Relaxed structures: amorphous SiO2/HfO2 with an oxide layer of 50% Al and 50% Yb

Each slab has the added oxide between SiO2 below and HfO2 above. Learned potentials melted, quenched and relaxed it. DFT then relaxed only its middle, for up to 12 steps.

A slab (Al4Hf24O108Si24Yb4), relaxed in r2SCAN:
164
Lattice="10.5 0 0 0 10.5 0 0 0 29" pbc="T T F"
O 3.771 7.743 5.367
O 9.585 5.311 5.471
O 9.933 0.17 5.646
O 9.465 2.635 5.594
O 1.26 6.575 5.645
O 5.697 9.625 5.648
O 1.648 9.165 5.745
O 7.476 1.032 6.008
O 9.752 8.157 6.024
O 6.062 6.858 6.139
Si 2.315 7.725 6.064
Si 10.224 6.617 6.209
Si 5.131 8.196 6.154
O 4.958 1.707 6.345
Si 9.016 1.282 6.362
Si 9.757 3.975 6.399
Si 0.182 9.459 6.361
Si 6.038 0.501 6.471
O 5.662 4.224 6.713
O 0.708 3.971 7.116
Si 4.71 3.021 7.283
O 3.136 3.356 7.311
Si 5.891 5.716 7.313
O 8.655 4.036 7.588
O 2.402 7.455 7.674
O 4.741 8.423 7.725
O 9.818 6.382 7.781
O 0.458 9.829 7.937
O 6.136 0.165 8.031
O 9.345 1.273 7.983
Si 1.774 3.389 8.181
O 4.539 5.926 8.204
O 7.151 5.95 8.302
Si 8.667 5.42 8.422
Si 3.788 7.325 8.481
O 1.317 1.88 8.612
Si 0.189 0.711 8.771
O 5.104 2.772 8.827
Si 6.274 0.036 9.637
O 1.868 4.06 9.684
O 9.189 5.193 9.924
O 3.589 7.664 10.021
O 7.49 9.606 10.121
O 0.019 0.457 10.341
O 6.623 1.45 10.334
Si 5.739 2.794 10.309
O 4.892 9.962 10.293
O 6.668 4.097 10.675
O 8.704 7.557 10.777
O 2.352 9.903 10.812
Si 3.718 9.04 10.859
Si 1.607 3.551 11.231
Si 9.325 6.149 11.22
Si 1.284 0.466 11.367
O 4.62 2.773 11.443
Si 7.788 8.695 11.426
O 1.919 1.95 11.474
O 0.157 3.741 11.865
O 0.245 6.437 11.863
O 6.466 8.118 12.098
O 2.633 4.429 12.239
Si 6.923 4.5 12.239
O 8.282 5.455 12.345
O 3.783 8.447 12.383
O 8.625 9.44 12.642
Al 4.224 3.798 12.746
O 0.603 10.371 12.735
O 5.471 5.145 12.828
O 7.341 3.314 13.205
Yb 1.523 6.018 13.375
Si 9.661 10.364 13.418
O 2.894 0.373 13.472
O 9.068 1.376 13.542
Yb 9.454 3.594 13.528
Yb 5.395 7.33 13.601
Al 2.948 9.175 13.729
O 3.903 2.75 14.168
O 1.657 8.048 14.264
Si 2.682 1.662 14.362
O 0.191 5.083 14.667
O 1.284 2.434 14.762
O 6.993 7.153 14.917
O 3.307 5.856 15.006
O 4.044 8.616 15.002
O 9.65 10.12 15.103
O 6.177 0.799 15.26
Hf 8.061 1.206 15.32
O 8.602 3.084 15.591
O 5.717 3.784 15.775
O 3 1.206 15.929
Hf 2.539 7.765 16.089
Hf 4.925 1.926 16.204
Al 0.057 5.362 16.377
Si 7.496 6.832 16.374
Al 1.777 2.604 16.528
Hf 4.377 5.078 16.506
O 8.787 5.743 16.516
Hf 7.533 4.05 16.93
O 3.362 3.406 17.11
O 6.391 5.805 17.075
O 0.979 6.668 17.069
Hf 10.423 10.31 17.076
O 8.594 0.816 17.23
O 1.531 9.154 17.198
O 0.728 3.957 17.311
O 3.887 6.868 17.276
O 7.778 8.055 17.354
O 6.524 2.399 17.561
O 0.832 1.514 17.651
O 4.348 1.194 18.175
O 8.744 3.463 18.465
O 4.202 8.914 18.666
O 9.766 9.413 18.669
O 4.599 4.898 18.771
Hf 7.797 1.627 18.969
Yb 0.771 7.821 18.959
Hf 0.384 2.922 19.077
Hf 4.219 3.033 19.226
Hf 4.376 6.96 19.178
O 6.897 10.19 19.201
Hf 7.985 8.383 19.281
Hf 4.95 10.381 19.51
O 2.383 2.496 19.731
O 9.456 7.128 19.814
O 6.243 7.346 19.827
O 9.643 1.619 19.852
O 5.925 1.986 19.917
O 2.539 7.039 19.868
O 0.808 3.322 21.447
O 4.314 3.321 21.441
O 7.812 3.323 21.444
O 0.813 8.573 21.457
O 4.315 8.574 21.457
O 7.816 8.576 21.458
O 0.812 0.795 21.644
O 4.313 0.794 21.643
O 0.814 6.047 21.645
O 4.314 6.048 21.64
O 7.813 6.05 21.645
O 7.813 0.795 21.651
Hf 2.563 1.912 21.927
Hf 6.062 1.91 21.929
Hf 9.562 1.913 21.933
Hf 2.564 7.164 21.938
Hf 6.063 7.165 21.937
Hf 9.564 7.166 21.939
Hf 0.812 4.576 23.031
Hf 4.313 4.574 23.025
Hf 7.811 4.574 23.029
Hf 0.813 9.829 23.039
Hf 4.312 9.829 23.04
Hf 7.813 9.827 23.044
O 2.564 3.283 23.396
O 6.061 3.281 23.398
O 9.559 3.283 23.404
O 2.563 8.535 23.411
O 6.064 8.533 23.413
O 9.566 8.535 23.414
O 2.562 0.479 23.461
O 6.059 0.476 23.465
O 9.564 0.478 23.465
O 2.564 5.723 23.458
O 6.06 5.722 23.458
O 9.562 5.723 23.459

A slab (Al4Hf24O108Si24Yb4), relaxed in r2SCAN:
164
Lattice="10.5 0 0 0 10.5 0 0 0 29" pbc="T T F"
O 0.125 0.099 5.361
O 0.422 7.996 5.418
O 2.744 9.601 5.568
O 8.546 9.056 5.664
O 8.246 1.367 5.785
Si 1.164 9.407 5.826
O 8.871 6.288 5.928
O 7.656 3.997 5.969
Si 9.131 0.048 6.067
Si 9.46 7.758 6.148
O 4.395 0.877 6.517
O 6.388 6.367 6.505
O 4.925 8.612 6.582
Si 7.702 5.45 6.704
Si 7.792 2.586 6.775
Si 3.871 9.848 6.752
O 3.899 6.18 7.225
O 3.931 3.467 7.329
Si 5.206 7.167 7.265
O 6.352 2.299 7.428
O 1.158 9.436 7.438
Si 4.771 2.083 7.561
O 9.299 10.493 7.697
O 9.624 7.905 7.784
O 8.867 2.793 7.986
Si 3.706 4.853 8.161
Si 10.282 9.322 8.244
O 7.91 5.144 8.309
O 3.472 9.816 8.34
O 5.641 7.363 8.83
O 2.251 5.004 8.859
O 4.45 1.598 9.074
Si 8.786 3.986 9.097
O 4.718 4.546 9.555
Si 3.856 0.194 9.656
O 10.227 4.433 9.661
O 0.789 6.895 9.669
O 10.479 9.334 9.823
Si 1.072 5.346 9.911
O 7.579 3.626 10.177
Si 6.18 4.39 10.537
Si 5.774 7.317 10.453
O 2.526 0.231 10.559
O 5.106 10.234 10.558
Si 0.436 8.062 10.735
O 7.837 0.377 10.786
O 6.511 5.922 10.848
O 6.84 8.447 10.891
O 4.347 7.416 11.193
O 1.835 5.122 11.313
Si 6.558 9.992 11.259
O 0.047 1.044 11.438
O 9.645 7.48 11.527
O 2.382 2.435 11.587
Hf 3.405 3.996 11.612
Si 1.646 0.978 11.726
O 1.669 8.468 11.653
O 5.487 3.643 11.816
Si 9.009 0.691 11.952
Al 3.195 8.064 12.337
O 9.055 9.741 12.691
O 8.357 1.892 12.764
Si 9.088 8.145 12.895
O 6.336 10.189 12.858
O 1.971 0.45 13.236
O 7.707 7.482 13.419
O 2.767 6.849 13.542
O 3.312 4.268 13.571
O 4.08 9.073 13.593
Yb 6.976 2.934 13.777
O 7.888 4.839 13.787
O 10.19 7.841 14.027
O 0.783 4.819 14.097
Si 5.273 10.136 14.089
Si 2.23 5.44 14.164
O 4.887 1.198 14.322
Si 7.175 6.225 14.317
O 5.583 6.223 14.358
O 10.283 1.052 14.45
Si 1.291 0.65 14.726
Yb 3.891 2.918 15.205
Yb 4.221 7.518 15.174
Yb 9.574 4.723 15.335
O 2.037 1.883 15.525
O 8.359 2.636 15.533
O 5.797 9.369 15.485
O 5.902 3.256 15.725
O 2.82 5.7 15.683
O 1.321 9.779 15.698
Al 9.157 1.062 15.777
O 7.778 6.258 15.839
Hf 10.246 8.415 15.848
O 8.705 9.805 15.79
O 0.158 6.427 16.167
O 10.342 1.346 17.115
O 3.326 3.609 17.184
O 3.427 7.802 17.174
Hf 7.208 9.347 17.224
Hf 7.104 2.953 17.279
O 0.744 4.238 17.313
O 7.748 0.911 17.409
O 8.557 4.474 17.376
Hf 1.723 6.145 17.381
O 8.795 7.957 17.365
Hf 1.61 2.418 17.632
O 1.02 8.083 17.644
O 2.726 0.625 17.655
Al 7.426 6.052 17.664
O 6.266 7.478 17.832
Al 1.82 9.632 17.996
O 6.117 4.786 18.061
O 5.471 2.284 18.444
O 5.468 9.777 18.395
Hf 4.393 4.105 18.779
Hf 4.516 7.891 18.769
Hf 4.272 0.779 18.913
Hf 9.378 0.919 18.864
Hf 9.832 4.336 18.931
Hf 9.88 7.914 18.996
O 0.31 9.895 18.963
O 3.413 5.977 19.08
O 0.442 6.087 19.082
O 0.322 2.535 19.224
O 8.262 2.674 19.304
O 8.351 6.147 19.301
O 3.063 9.383 19.349
O 8.264 9.563 19.276
O 3.033 2.534 19.387
O 4.224 0.803 20.963
O 9.476 0.804 20.975
O 4.224 4.31 20.968
O 9.475 4.307 20.976
O 4.223 7.803 20.965
O 9.476 7.801 20.975
O 1.697 0.803 21.161
O 6.949 0.804 21.165
O 1.694 4.307 21.155
O 6.95 4.305 21.165
O 1.694 7.801 21.161
O 6.948 7.805 21.168
Hf 2.813 2.556 21.443
Hf 2.814 6.054 21.448
Hf 2.812 9.552 21.445
Hf 8.066 2.554 21.456
Hf 8.066 6.056 21.459
Hf 8.064 9.555 21.457
Hf 5.474 0.803 22.55
Hf 0.231 0.802 22.556
Hf 0.232 4.303 22.557
Hf 5.478 4.304 22.553
Hf 0.229 7.801 22.559
Hf 5.474 7.804 22.554
O 4.181 2.555 22.917
O 9.436 2.554 22.93
O 4.18 6.063 22.926
O 9.433 6.06 22.936
O 4.181 9.555 22.918
O 9.437 9.556 22.928
O 1.379 2.556 22.972
O 6.623 2.554 22.977
O 1.378 6.049 22.979
O 6.622 6.053 22.981
O 1.379 9.551 22.978
O 6.623 9.555 22.981

A slab (Al4Hf24O108Si24Yb4), relaxed in r2SCAN:
164
Lattice="10.5 0 0 0 10.5 0 0 0 28" pbc="T T F"
O 7.008 1.477 5.026
O 7.602 4.289 5.059
O 7.91 9.407 5.111
O 3.692 1.853 5.226
O 3.615 4.779 5.327
O 8.846 6.849 5.284
O 2.352 7.379 5.402
O 5.194 10.15 5.43
O 0.074 8.82 5.635
O 2.514 9.981 5.728
Si 6.789 10.482 5.67
Si 7.038 2.917 5.796
Si 9.007 8.393 5.837
Si 7.943 5.652 5.931
Si 3.836 0.393 5.98
Si 3.943 3.288 5.981
Si 2.973 6.073 6.149
Si 1.629 8.667 6.123
O 6.534 6.389 6.244
O 5.534 3.272 6.337
O 1.665 5.462 6.9
O 8.116 2.613 6.962
O 2.869 3.189 7.21
O 4.109 6.675 7.155
O 8.678 5.124 7.295
O 6.96 10.434 7.291
O 8.649 8.45 7.436
O 0.127 3.354 7.514
O 3.984 0.674 7.586
Si 5.672 6.67 7.575
Si 1.584 4.051 7.678
O 1.655 8.47 7.749
Si 9.042 3.619 7.81
Si 7.398 9.168 8.211
O 6.181 8.06 8.271
O 5.913 5.393 8.543
Si 4.345 0.956 9.124
O 5.422 2.226 9.063
O 1.776 4.379 9.265
Si 1.169 8.177 9.287
O 8.937 3.592 9.397
O 2.049 6.891 9.692
O 10.114 7.756 9.662
O 7.925 9.334 9.703
O 8.906 1.149 10.018
Si 6.527 5.525 10.034
O 5.273 10.344 9.977
O 3.14 1.309 10.071
O 7.919 6.293 10.148
Si 1.518 5.523 10.357
O 1.508 9.342 10.368
Si 5.524 2.922 10.497
Si 9.474 2.597 10.579
O 6.668 4.037 10.629
O 0.544 2.625 10.846
O 4.125 3.729 10.798
Si 9.36 6.78 10.758
Si 8.514 10.316 10.833
O 10.497 5.604 10.922
O 5.326 6.143 11.049
Si 5.719 0.238 11.5
Si 4.131 5.123 11.628
O 2.539 5.393 11.643
O 5.64 1.853 11.692
O 9.789 9.83 11.698
Yb 2.305 2.219 11.758
Si 0.931 9.73 11.848
O 8.672 2.869 11.926
O 7.264 10.38 11.89
O 8.909 7.318 12.229
O 1.612 0.466 12.516
O 4.758 10.123 12.629
O 0.965 8.525 13.001
O 4.685 4.806 13.094
Yb 6.394 6.02 13.47
Al 8.622 2.962 13.583
O 5.764 7.922 13.628
Al 9.73 8.12 13.581
O 7.734 4.455 13.985
Si 5.07 9.3 13.983
O 2.301 2.686 14.112
O 7.561 1.883 14.528
O 10.004 2.834 14.581
O 2.883 6.264 14.566
O 10.47 6.89 14.621
O 8.986 9.418 14.577
Yb 3.468 4.277 14.839
Hf 1.94 7.83 14.79
O 3.67 9.175 14.833
Al 7.732 0.157 14.963
O 6.013 10.064 15.108
O 5.053 2.771 15.432
O 5.726 5.42 15.503
Hf 0.986 2.377 15.588
Hf 6.89 3.644 15.624
O 1.363 4.306 16.197
O 0.664 0.487 16.444
Yb 10.06 5.836 16.471
O 0.961 8.161 16.527
O 8.359 0.401 16.616
O 8.377 4.445 16.74
O 3.294 0.782 16.757
O 3.393 7.69 16.808
O 8.849 7.668 16.866
Hf 4.474 9.515 16.856
Hf 9.867 9.472 16.97
O 3.815 4.299 17.069
Hf 4.814 6.184 17.231
Hf 4.653 2.236 17.29
O 5.85 8.063 17.386
O 6.527 2.927 17.681
O 5.679 0.476 17.771
O 1.087 2.519 17.915
Hf 2.094 4.28 18.204
O 0.963 5.99 18.171
Hf 1.871 0.691 18.257
Hf 7.544 0.983 18.331
O 6.385 5.693 18.287
Hf 7.56 7.484 18.339
Hf 1.978 7.755 18.31
Al 7.74 4.3 18.484
O 0.712 9.506 18.58
O 3.363 9.496 18.662
O 8.464 9.527 18.719
O 3.406 2.475 18.839
O 8.626 2.594 18.85
O 8.746 5.883 18.848
O 3.445 6.101 18.803
O 7.46 0.746 20.416
O 2.21 0.763 20.417
O 7.46 4.246 20.411
O 2.211 4.257 20.41
O 7.46 7.749 20.414
O 2.21 7.765 20.414
O 4.739 0.754 20.61
O 9.989 0.756 20.612
O 4.739 4.254 20.606
O 9.989 4.253 20.612
O 4.739 7.757 20.608
O 9.987 7.758 20.614
Hf 3.624 2.504 20.895
Hf 8.875 2.503 20.898
Hf 3.627 6.005 20.892
Hf 8.877 6.003 20.897
Hf 3.623 9.506 20.899
Hf 8.873 9.505 20.901
Hf 6.209 0.749 22.001
Hf 0.96 0.758 22.004
Hf 6.212 4.248 21.996
Hf 0.965 4.256 21.999
Hf 6.21 7.749 21.999
Hf 0.962 7.759 22.001
O 2.258 2.512 22.372
O 5.063 2.502 22.423
O 7.504 2.497 22.369
O 10.314 2.508 22.428
O 2.26 6.009 22.364
O 5.067 6.002 22.42
O 7.509 5.993 22.369
O 10.32 6.008 22.423
O 2.255 9.51 22.374
O 5.062 9.502 22.427
O 7.504 9.494 22.375
O 10.312 9.511 22.43

A slab (Al4Hf24O108Si24Yb4), relaxed in r2SCAN:
164
Lattice="10.5 0 0 0 10.5 0 0 0 29" pbc="T T F"
O 0.666 5.363 5.383
O 9.705 2.914 5.465
O 4.953 0.424 5.824
O 2.442 7.147 5.753
O 10.183 0.298 5.892
O 7.594 1.298 5.903
O 0.193 8.203 5.989
O 2.316 9.972 5.99
Si 9.18 1.547 6.242
Si 10.303 4.247 6.199
O 4.221 5.457 6.231
Si 0.956 6.766 6.207
O 5.508 2.968 6.359
Si 6.073 1.426 6.506
O 6.653 5.391 6.497
O 4.506 8.368 6.452
Si 0.749 9.684 6.455
Si 3.874 9.891 6.527
O 9.153 5.271 6.657
Si 3.725 6.947 6.689
Si 5.353 4.503 6.876
O 0.578 3.699 7.52
Si 7.882 5.614 7.502
O 9.308 1.839 7.84
O 0.909 6.389 7.806
O 6.154 0.969 8.072
O 0.769 9.697 8.089
O 3.804 10.355 8.091
O 7.91 7.113 8.153
O 3.369 6.848 8.285
O 5.13 4.514 8.497
Si 10.492 2.656 8.616
O 7.689 4.542 8.723
Si 4.909 0.551 9.04
O 1.204 1.643 8.993
Si 2.011 6.292 8.991
O 2.388 4.51 9.314
Si 0.851 0.111 9.394
O 4.032 2.032 9.434
Si 6.329 4.766 9.586
Si 7.501 7.427 9.682
O 7.062 8.965 9.742
O 9.945 3.537 9.811
O 6.316 6.344 10.038
O 9.868 0.247 10.076
Si 3.067 3.209 10.126
O 5.423 0.139 10.509
O 1.563 6.706 10.484
O 1.937 10.237 10.561
O 8.691 7.283 10.749
O 6.316 3.827 10.903
Si 6.641 9.725 11.124
O 2.091 2.301 11.194
O 3.846 4.024 11.313
Si 9.806 3.823 11.391
Si 9.376 0.781 11.526
O 7.926 0.086 11.756
Si 1.902 0.83 11.794
O 8.708 4.928 11.788
O 9.302 2.351 11.888
O 0.713 4.478 11.877
Si 1.241 6.039 12.007
Si 5.233 4.185 12.068
Si 8.881 6.511 12.18
O 6.052 8.721 12.193
O 0.297 0.447 12.41
O 10.423 6.836 12.581
O 5.4 5.655 12.696
O 2.442 6.127 13.032
Al 6.096 7.258 13.14
O 2.71 0.626 13.178
O 7.812 6.939 13.279
O 5.182 3.292 13.469
O 8.004 3.348 14.34
O 4.922 7.442 14.418
Yb 0.921 0.203 14.508
Yb 3.803 5.527 14.461
Yb 3.984 1.718 14.838
Al 6.411 3.63 14.769
O 0.144 2.073 15.057
O 1.552 8.58 15.093
O 2.705 3.423 15.381
Al 9.09 2.815 15.504
Yb 3.757 8.739 15.479
O 5.274 10.356 15.503
O 5.889 5.063 15.66
O 2.61 0.383 15.844
O 5.864 2.351 15.836
O 9.906 9.718 15.865
Al 1.105 3.219 16.136
O 9.991 4.175 16.24
Si 0.459 8.513 16.25
O 3.115 6.455 16.256
O 8.393 1.608 16.725
Hf 6.296 0.762 16.905
O 0.03 7.138 16.962
O 0.98 1.721 17.502
Hf 6.188 5.222 17.599
O 3.901 9.139 17.558
Hf 9.602 0.322 17.724
O 4.414 1.248 17.719
O 4.454 4.031 17.734
O 7.909 4.15 17.673
O 1.295 4.345 17.722
O 0.983 9.381 17.654
Hf 9.517 5.467 17.813
O 7.829 9.801 17.753
Hf 2.665 0.319 17.907
Hf 3.006 5.452 17.914
O 7.696 6.676 17.89
O 4.893 6.508 18.441
O 6.439 1.688 18.92
O 2.438 6.971 19.12
Hf 7.96 8.292 19.105
O 9.622 1.715 19.233
Hf 4.527 2.706 19.202
Hf 1.027 2.938 19.214
Hf 7.963 2.893 19.24
Hf 4.255 8.195 19.222
Hf 0.808 8.085 19.274
O 2.666 1.718 19.424
O 9.721 6.928 19.382
O 9.743 4.266 19.553
O 6.12 8.977 19.647
O 9.666 9.504 19.555
O 2.745 4.196 19.742
O 6.209 4.169 19.665
O 2.601 9.507 19.702
O 0.916 3.027 21.318
O 4.419 3.025 21.313
O 7.918 3.029 21.313
O 0.925 8.278 21.3
O 4.419 8.276 21.311
O 7.918 8.279 21.304
O 0.922 0.308 21.497
O 4.423 0.304 21.509
O 7.92 0.306 21.504
O 0.924 5.553 21.502
O 4.422 5.553 21.503
O 7.922 5.556 21.501
Hf 2.672 4.437 21.797
Hf 6.172 4.439 21.792
Hf 9.671 4.441 21.797
Hf 2.671 9.69 21.789
Hf 6.172 9.691 21.794
Hf 9.672 9.693 21.783
Hf 0.921 1.772 22.898
Hf 4.422 1.776 22.898
Hf 7.922 1.777 22.897
Hf 0.925 7.03 22.886
Hf 4.423 7.024 22.893
Hf 7.923 7.029 22.889
O 2.668 0.627 23.317
O 6.174 0.627 23.325
O 9.674 0.629 23.314
O 2.671 3.069 23.273
O 6.169 3.07 23.267
O 9.665 3.073 23.274
O 2.674 5.879 23.318
O 6.173 5.877 23.317
O 9.674 5.884 23.316
O 2.666 8.322 23.264
O 6.175 8.319 23.266
O 9.673 8.324 23.253

A slab (Al4Hf24O108Si24Yb4), relaxed in r2SCAN:
164
Lattice="10.5 0 0 0 10.5 0 0 0 29" pbc="T T F"
O 9.567 7.525 5.189
O 6.724 8.22 5.168
O 1.742 6.793 5.645
O 4.538 7.1 5.689
Si 8.147 7.855 5.957
Si 5.357 8.448 6.106
Si 0.199 6.823 6.168
O 7.968 3.675 6.338
O 10.166 5.298 6.417
Si 3.17 6.574 6.418
O 4.016 9.436 6.449
O 6.979 1.038 6.63
O 5.403 3.307 6.618
O 3.407 5.007 6.669
O 8.493 9.266 6.739
O 7.877 6.436 6.802
Si 6.842 2.643 6.966
Si 8.683 5.002 7.024
O 6.141 8.973 7.463
Si 7.304 10.127 7.451
Si 4.506 4.257 7.585
O 0.11 7.643 7.57
O 3.148 7.397 7.822
Si 3.329 9.028 7.897
O 1.824 9.548 8.146
O 5.345 5.358 8.498
O 6.963 2.756 8.576
O 3.683 3.305 8.596
O 8.854 4.557 8.597
Si 0.592 8.653 8.733
O 7.638 0.006 8.978
O 9.391 1.949 9.223
O 4.172 9.455 9.213
O 10.077 9.801 9.217
Si 8.365 3.199 9.338
Si 9.045 0.426 9.652
Si 5.515 5.835 10.016
O 5.344 7.408 10.097
O 0.711 7.723 10.058
Si 3.694 3.514 10.256
O 6.995 5.643 10.549
Si 4.55 8.687 10.605
O 2.156 3.629 10.839
O 4.379 4.936 10.75
O 8.329 3.537 10.913
O 4.497 2.381 11.1
O 8.878 0.43 11.239
O 9.518 5.948 11.193
Si 10.399 7.269 11.397
Si 8.178 5.066 11.473
O 5.447 9.681 11.497
O 3.424 8.032 11.599
O 9.452 8.457 11.995
O 1.234 1.57 12.071
Si 1.75 3.088 12.306
O 1.097 6.966 12.462
Si 8.942 9.917 12.48
O 1.667 9.511 12.594
Si 2.295 8.032 12.744
Al 4.707 2.336 12.818
O 7.767 5.046 12.993
Si 5.887 9.858 13.051
O 7.502 9.87 13.147
Si 1.073 0.38 13.164
O 0.641 3.881 13.193
O 3.116 3.206 13.262
O 9.998 0.112 13.538
O 5.261 0.808 13.53
O 5.406 8.698 14.023
O 5.417 3.259 14.174
O 2.733 7.656 14.283
O 1.948 0.846 14.398
Al 3.751 4.059 14.814
Si 0.538 4.25 14.768
Yb 6.871 4.892 14.774
O 9.822 5.273 15.031
O 4.737 5.534 15.108
O 1.942 5.075 15.213
Yb 4.752 7.562 15.552
O 7.541 0.722 15.725
Yb 5.609 1.585 15.748
O 0.221 2.959 15.723
Al 1.86 6.916 15.664
O 7.819 6.607 15.877
O 3.545 2.71 15.961
O 7.506 3.438 16.168
Si 9.368 6.337 16.199
O 0.202 7.369 16.186
Hf 2.312 1.077 16.271
Hf 9.176 1.485 16.284
O 0.273 0.209 16.435
O 3.98 10.465 16.375
O 2.965 7.67 16.873
O 9.456 5.508 17.678
O 5.661 7.894 17.72
O 5.706 2.416 17.818
O 1.762 2.199 17.869
O 8.854 0.104 18.001
O 9.087 2.661 17.992
Hf 0.105 9.356 17.994
Hf 7.185 3.726 18.125
O 5.421 4.946 18.132
O 8.977 8.086 18.059
Hf 3.92 9.238 18.129
O 2.079 10.133 18.114
Yb 0.449 3.819 18.248
O 2.366 4.922 18.186
O 5.667 10.348 18.212
Hf 7.282 9.143 18.459
Al 3.893 4.059 18.639
O 0.669 7.683 19.155
Hf 5.575 6.522 19.44
Hf 5.53 1.332 19.544
O 3.776 2.501 19.524
Hf 2.151 6.422 19.546
Hf 9.158 6.565 19.462
O 3.801 7.652 19.51
Hf 2.019 1.207 19.557
Hf 9.072 1.383 19.636
O 7.531 5.199 19.706
O 7.286 2.453 19.773
O 7.251 7.676 19.811
O 0.333 2.42 19.919
O 0.212 10.371 19.856
O 0.308 5.264 19.988
O 3.827 10.449 19.96
O 3.932 5.18 20.087
O 7.396 10.4 20.062
O 2.096 1.073 21.647
O 5.608 1.074 21.644
O 9.101 1.08 21.644
O 2.104 6.322 21.639
O 5.599 6.325 21.641
O 9.1 6.327 21.638
O 2.102 3.793 21.835
O 5.601 3.795 21.831
O 9.101 3.8 21.839
O 2.099 9.045 21.836
O 5.6 9.047 21.84
O 9.1 9.05 21.835
Hf 0.352 4.912 22.122
Hf 3.851 4.911 22.122
Hf 7.35 4.914 22.121
Hf 0.35 10.165 22.128
Hf 3.85 10.159 22.127
Hf 7.35 10.165 22.129
Hf 2.1 2.326 23.23
Hf 5.601 2.328 23.226
Hf 9.1 2.327 23.23
Hf 2.099 7.573 23.225
Hf 5.599 7.574 23.228
Hf 9.099 7.577 23.223
O 0.348 1.032 23.605
O 3.853 1.031 23.596
O 7.354 1.033 23.604
O 0.352 6.281 23.593
O 3.85 6.278 23.597
O 7.349 6.282 23.596
O 0.351 3.475 23.653
O 3.851 3.473 23.652
O 7.348 3.476 23.651
O 0.348 8.722 23.652
O 3.847 8.721 23.655
O 7.35 8.723 23.654

A slab (Al4Hf24O108Si24Yb4), relaxed in r2SCAN:
164
Lattice="10.5 0 0 0 10.5 0 0 0 29" pbc="T T F"
O 8.241 4.316 5.395
O 5.349 4.508 5.528
O 0.232 5.026 5.515
O 10.277 2.437 5.917
O 2.716 5.594 5.928
O 0.695 7.567 5.985
Si 9.689 3.949 6.101
Si 6.854 4.629 6.21
O 0.072 10.287 6.163
Si 1.188 6.043 6.332
O 2.595 9.152 6.344
O 8.18 1.117 6.357
Si 3.985 4.705 6.454
O 5.634 1.477 6.577
Si 9.772 1.103 6.715
O 3.477 3.138 6.692
O 6.851 6.189 6.72
Si 0.996 9.025 6.652
O 5.046 8.304 7.156
Si 7.044 1.832 7.272
Si 4.295 1.884 7.389
O 6.988 3.467 7.362
Si 3.743 9.258 7.493
O 3.729 0.395 7.707
O 9.613 4.097 7.728
O 4.532 5.652 7.704
Si 5.669 6.847 7.659
O 0.929 5.877 7.943
O 0.747 9.041 8.262
O 9.845 1.242 8.367
O 7.288 1.22 8.768
O 4.702 2.615 8.774
Si 10.188 5.199 8.767
O 3.22 8.6 8.886
O 8.946 6.193 9.051
O 6.398 7.083 9.084
Si 8.731 1.356 9.538
Si 1.711 8.661 9.567
Si 7.576 6.363 9.887
O 6.91 4.89 10.117
O 0.254 4.683 10.184
Si 4.616 2.092 10.309
O 8.569 2.784 10.309
O 4.418 0.496 10.494
O 1.576 7.41 10.56
O 1.246 9.905 10.564
O 9.168 0.284 10.666
Si 7.266 3.557 10.916
O 3.427 2.871 11.012
O 6.041 2.491 11.055
O 7.978 7.185 11.213
Si 10.437 10.176 11.473
Si 0.436 4.96 11.759
O 4.093 8.594 11.805
Si 4.42 10.145 11.901
O 2.025 5.059 12.191
O 9.856 8.86 12.239
O 7.643 4.081 12.407
O 10.223 6.287 12.374
Yb 2.67 7.322 12.422
Si 9.038 7.451 12.41
Al 3.074 3.645 12.465
O 10.263 3.678 12.512
O 0.484 0.689 12.637
O 5.767 0.054 12.673
O 3.173 0.327 12.792
Si 8.852 3.474 13.285
O 4.675 3.664 13.271
Si 1.867 1.027 13.406
O 2.121 2.651 13.588
O 8.349 2.002 13.691
Yb 5.989 1.655 13.827
O 8.289 7.4 13.82
O 3.82 5.955 14.197
O 2.496 8.302 14.411
Si 4.631 4.589 14.635
O 8.883 4.1 14.796
O 1.844 0.733 14.993
O 4.641 0.792 15.334
O 6.066 4.721 15.355
Al 2.237 2.859 15.52
Yb 8.589 6.154 15.504
Al 3.278 7.048 15.47
O 7.111 1.147 15.627
Al 8.456 2.411 15.609
O 3.706 3.779 15.646
Hf 3.31 9.844 15.624
Yb 8.738 9.811 15.662
O 4.602 8.15 15.833
O 1.012 4.086 15.858
O 9.807 7.932 15.886
O 9.719 1.217 16.009
O 2.193 6.83 16.855
O 7.716 3.241 17.04
O 7.118 9.427 17.035
O 2.267 2.079 17.136
O 7.256 6.395 17.147
O 1.829 9.675 17.142
Hf 5.825 0.844 17.176
O 10.041 5.754 17.34
Si 0.559 4.401 17.374
Hf 5.898 4.454 17.47
O 4.674 6.114 17.459
Hf 0.511 7.944 17.519
O 4.439 9.868 17.482
O 5.021 2.64 17.605
Hf 5.724 7.906 17.615
O 9.815 9.748 17.583
Hf 0.51 1.004 17.695
O 10.299 2.981 17.825
O 1.806 4.606 18.438
O 7.238 0.979 18.657
Hf 3.305 2.576 18.849
Hf 3.093 6.215 18.782
Hf 8.495 2.842 18.889
Hf 8.387 6.175 18.929
Hf 8.255 9.703 18.909
Hf 3.006 9.712 18.969
O 7.073 4.537 19.076
O 1.889 7.93 19.116
O 1.852 0.877 19.227
O 9.693 7.82 19.196
O 4.423 7.965 19.25
O 7.139 7.993 19.154
O 9.64 1.029 19.329
O 4.254 4.428 19.298
O 4.385 0.947 19.388
O 9.535 4.542 19.483
O 3.215 2.72 20.992
O 8.465 2.713 20.992
O 3.214 6.215 20.991
O 8.464 6.217 20.991
O 3.213 9.713 20.99
O 8.463 9.716 20.993
O 0.495 2.714 21.188
O 5.743 2.715 21.189
O 0.493 6.21 21.188
O 5.743 6.216 21.187
O 0.491 9.713 21.188
O 5.744 9.716 21.188
Hf 4.631 0.964 21.472
Hf 9.88 0.965 21.474
Hf 4.629 4.465 21.475
Hf 9.88 4.462 21.475
Hf 4.629 7.966 21.474
Hf 9.879 7.962 21.474
Hf 1.967 2.714 22.578
Hf 7.217 2.714 22.578
Hf 1.967 6.212 22.578
Hf 7.215 6.215 22.577
Hf 1.966 9.712 22.575
Hf 7.217 9.715 22.579
O 3.263 0.966 22.943
O 8.514 0.968 22.95
O 8.511 4.465 22.947
O 3.264 7.964 22.948
O 0.822 0.964 23.001
O 6.071 0.964 23.003
O 0.82 4.462 23.004
O 3.263 4.467 22.95
O 6.07 4.466 23.002
O 0.822 7.962 22.998
O 6.072 7.967 23.001
O 8.514 7.965 22.95
